Relaxed crystal structures

ZrV2O7 (P63/mmc), relaxed in r2SCAN:
{"group": "P6_3/mmc", "cell": {"a": 5.699, "c": 14.099}, "sites": [["Zr", "2a", 0, 0, 0], ["V", "4f", "1/3", "2/3", 0.125], ["O", "2c", "1/3", "2/3", 0.25], ["O", "12k", 0.1724, 0.3448, 0.0852]]}

ThV2O7 (P63/mmc), relaxed in r2SCAN:
{"group": "P6_3/mmc", "cell": {"a": 6.046, "c": 14.515}, "sites": [["Th", "2a", 0, 0, 0], ["V", "4f", "1/3", "2/3", 0.1284], ["O", "2c", "1/3", "2/3", 0.25], ["O", "12k", 0.1816, 0.3632, 0.0894]]}

ZnV2O6 (I4/mmm), relaxed in r2SCAN:
{"group": "I4/mmm", "cell": {"a": 9.977, "c": 9.78}, "sites": [["Zn", "4d", 0, 0.5, 0.25], ["V", "8j", 0.2526, 0.5, 0], ["O", "8h", 0.3569, 0.3569, 0], ["O", "16n", 0, 0.3423, 0.3618]]}

CoV2O6 (I4/mmm), relaxed in r2SCAN:
{"group": "I4/mmm", "cell": {"a": 9.951, "c": 9.672}, "sites": [["Co", "4d", 0, 0.5, 0.25], ["V", "8j", 0.2519, 0.5, 0], ["O", "8h", 0.3562, 0.3562, 0], ["O", "16n", 0, 0.3439, 0.3597]]}

ZnV2O6 (P-1), relaxed in r2SCAN:
{"group": "P-1", "cell": {"a": 8.116, "b": 8.257, "c": 8.293, "alpha": 111.16, "beta": 109.71, "gamma": 105.41}, "sites": [["Zn", "2i", 0.0585, 0.2444, 0.3034], ["V", "2i", 0.2497, 0.53, 0.7978], ["V", "2i", 0.2605, 0.2353, 0.9921], ["O", "2i", 0.0941, 0.6237, 0.7625], ["O", "2i", 0.1194, 0.017, 0.7964], ["O", "2i", 0.2153, 0.2485, 0.1749], ["O", "2i", 0.2164, 0.3728, 0.5837], ["O", "2i", 0.2181, 0.4116, 0.9337], ["O", "2i", 0.4917, 0.7156, 0.9366]]}
